Relaxed structures: Fm-3m Au(111) on Pnma GdAlO3(100)

10 cells of Au(111) on 2 of GdAlO3(100), with [1-21] along [001]; the film is strained by +3.5% and +1.8% in the plane and −3.5% along its normal. The learned potential PET-MAD placed the film on the substrate, for up to three pairs of terminations. DFT then relaxed up to 6 Å on each side of the interface, with the rest of the substrate held and the rest of the film rigid, and the same atoms of each slab alone.

The interface (Al28Au50Gd28O84), relaxed in r2SCAN+rVV10:
190
Lattice="5.2143 0 0 0 14.8054 0 0 0 43.2" pbc="T T F"
O 3.56 0.119 7.06
O 3.559 3.584 7.057
O 3.56 7.522 7.06
O 3.559 10.987 7.057
Gd 2.772 5.554 7.739
Gd 2.772 12.957 7.739
O 0.436 1.851 7.79
O 0.436 9.254 7.79
O 4.982 5.552 8.013
O 4.982 12.955 8.013
Al 5.09 0.094 8.057
Gd 2.644 1.854 8.116
Al 5.089 3.608 8.056
Al 5.09 7.497 8.057
Gd 2.644 9.257 8.116
Al 5.089 11.011 8.056
O 1.509 3.995 9
O 1.51 7.107 9.001
O 1.509 11.398 9
O 1.51 14.509 9.001
O 4.163 0.312 9.604
O 4.161 3.387 9.601
O 4.163 7.714 9.604
O 4.161 10.79 9.601
Gd 0.113 5.552 10.338
Gd 0.113 12.955 10.338
O 2.172 1.851 10.498
O 2.172 9.254 10.498
Al 2.604 0.015 10.593
Al 2.604 3.687 10.593
Al 2.604 7.417 10.593
Al 2.604 11.089 10.593
O 3.027 5.552 10.674
O 3.027 12.955 10.674
Gd 5.171 1.851 10.898
Gd 5.171 9.254 10.898
O 1.098 4.015 11.711
O 1.098 7.088 11.711
O 1.098 11.418 11.711
O 1.098 14.491 11.711
O 3.677 0.315 12.164
O 3.678 3.385 12.162
O 3.677 7.718 12.164
O 3.678 10.788 12.162
Gd 2.558 5.552 13.029
Gd 2.558 12.955 13.029
Al 0 0 13.244
O 0.397 1.851 13.162
Al 0 3.701 13.244
Al 0 7.403 13.244
O 0.397 9.253 13.162
Al 0 11.104 13.244
O 4.817 5.552 13.326
O 4.817 12.955 13.326
Gd 2.657 1.851 13.459
Gd 2.657 9.253 13.459
O 1.489 4.001 14.374
O 1.489 7.103 14.374
O 1.489 11.404 14.374
O 1.489 14.505 14.374
O 4.096 0.3 14.753
O 4.096 3.401 14.753
O 4.096 7.703 14.753
O 4.096 10.804 14.753
Gd 0.05 5.552 15.668
Gd 0.05 12.955 15.668
O 2.21 1.851 15.801
O 2.21 9.253 15.801
Al 2.607 0 15.883
Al 2.607 3.701 15.883
Al 2.607 7.403 15.883
Al 2.607 11.104 15.883
O 3.004 5.552 15.965
O 3.004 12.955 15.965
Gd 5.165 1.851 16.099
Gd 5.165 9.253 16.099
O 1.118 4.001 17.013
O 1.118 7.103 17.013
O 1.118 11.404 17.013
O 1.118 14.505 17.013
O 3.725 0.3 17.392
O 3.725 3.401 17.392
O 3.725 7.703 17.392
O 3.725 10.804 17.392
Gd 2.558 5.552 18.307
Gd 2.558 12.955 18.307
O 0.397 1.851 18.441
O 0.397 9.253 18.441
Al 0 0 18.522
Al 0 3.701 18.522
Al 0 7.403 18.522
Al 0 11.104 18.522
O 4.817 5.552 18.604
O 4.817 12.955 18.604
Gd 2.657 1.851 18.738
Gd 2.657 9.253 18.738
O 1.506 3.999 19.632
O 1.506 7.104 19.633
O 1.506 11.402 19.633
O 1.506 14.508 19.631
O 4.103 0.288 20.062
O 4.103 3.413 20.062
O 4.105 7.694 20.072
O 4.105 10.813 20.071
Gd 0.039 5.556 20.898
Gd 0.039 12.951 20.898
O 2.221 1.851 21.084
O 2.22 9.254 21.086
Al 2.603 0.002 21.18
Al 2.603 3.7 21.18
Al 2.599 7.41 21.189
Al 2.599 11.097 21.189
O 3 5.556 21.275
O 3 12.951 21.275
Gd 5.14 1.851 21.417
Gd 5.14 9.254 21.443
O 1.074 3.984 22.205
O 1.065 7.119 22.213
O 1.065 11.388 22.213
O 1.074 14.523 22.205
O 3.686 0.298 22.795
O 3.686 3.403 22.795
O 3.682 7.705 22.827
O 3.682 10.802 22.827
Gd 2.575 5.549 23.626
Gd 2.575 12.959 23.626
O 0.265 1.851 23.749
Al 0.087 3.762 23.71
Al 0.086 7.331 23.74
Al 0.086 11.176 23.739
Al 0.087 14.745 23.71
O 0.303 9.254 23.766
O 4.802 5.54 23.887
O 4.803 12.968 23.886
Gd 2.536 1.851 24.204
Gd 2.542 9.254 24.265
O 1.572 3.844 24.756
O 1.573 7.204 24.772
O 1.572 11.304 24.772
O 1.572 14.664 24.756
Au 4.03 7.848 26.844
Au 4.029 10.674 26.844
Au 3.983 1.857 26.865
Au 4.033 4.904 26.936
Au 1.428 6.379 26.945
Au 1.424 12.141 26.945
Au 4.029 13.618 26.936
Au 1.335 0.323 26.971
Au 1.339 3.39 26.971
Au 1.367 9.26 27.133
Au 4.868 0.386 29.223
Au 2.26 1.858 29.188
Au 4.869 3.33 29.222
Au 2.281 4.837 29.212
Au 4.926 6.316 29.215
Au 4.924 12.207 29.215
Au 2.28 13.685 29.212
Au 2.332 7.751 29.273
Au 4.852 9.261 29.282
Au 2.332 10.771 29.273
Au 3.178 0.378 31.505
Au 0.571 1.858 31.505
Au 3.178 3.339 31.505
Au 0.571 4.819 31.505
Au 3.178 6.3 31.505
Au 0.571 7.78 31.505
Au 3.178 9.261 31.505
Au 0.571 10.741 31.505
Au 3.178 12.222 31.505
Au 0.571 13.702 31.505
Au 1.445 0.374 33.787
Au 4.052 1.855 33.787
Au 1.445 3.335 33.787
Au 4.052 4.816 33.787
Au 1.445 6.296 33.787
Au 4.052 7.777 33.787
Au 1.445 9.257 33.787
Au 4.052 10.738 33.787
Au 1.445 12.218 33.787
Au 4.052 13.699 33.787
Au 4.927 0.375 36.116
Au 2.32 1.855 36.116
Au 4.927 3.336 36.116
Au 2.32 4.816 36.116
Au 4.927 6.297 36.116
Au 2.32 7.777 36.116
Au 4.927 9.258 36.116
Au 2.32 10.739 36.116
Au 4.927 12.219 36.116
Au 2.32 13.699 36.116

The strained slab of Fm-3m Au(111) alone (Au50), relaxed in r2SCAN+rVV10:
50
Lattice="5.2143 0 0 0 14.8054 0 0 0 22.4" pbc="T T F"
Au 1.391 0.383 6.634
Au 3.999 1.863 6.634
Au 1.391 3.343 6.634
Au 3.999 4.824 6.634
Au 1.391 6.305 6.634
Au 3.999 7.785 6.634
Au 1.391 9.266 6.634
Au 3.999 10.746 6.634
Au 1.391 12.227 6.634
Au 3.999 13.707 6.634
Au 4.871 0.383 8.928
Au 2.264 1.864 8.928
Au 4.871 3.345 8.928
Au 2.264 4.825 8.928
Au 4.871 6.306 8.928
Au 2.264 7.786 8.928
Au 4.871 9.267 8.928
Au 2.264 10.747 8.928
Au 4.871 12.228 8.928
Au 2.264 13.708 8.928
Au 3.142 0.384 11.198
Au 0.535 1.865 11.198
Au 3.142 3.345 11.198
Au 0.535 4.826 11.198
Au 3.142 6.307 11.198
Au 0.535 7.787 11.198
Au 3.142 9.268 11.198
Au 0.535 10.748 11.198
Au 3.142 12.229 11.198
Au 0.535 13.709 11.198
Au 1.409 0.381 13.48
Au 4.016 1.862 13.48
Au 1.409 3.342 13.48
Au 4.016 4.823 13.48
Au 1.409 6.303 13.48
Au 4.016 7.784 13.48
Au 1.409 9.264 13.48
Au 4.016 10.745 13.48
Au 1.409 12.225 13.48
Au 4.016 13.706 13.48
Au 4.891 0.382 15.809
Au 2.284 1.862 15.809
Au 4.891 3.343 15.809
Au 2.284 4.823 15.809
Au 4.891 6.304 15.809
Au 2.284 7.784 15.809
Au 4.891 9.265 15.809
Au 2.284 10.745 15.809
Au 4.891 12.226 15.809
Au 2.284 13.706 15.809
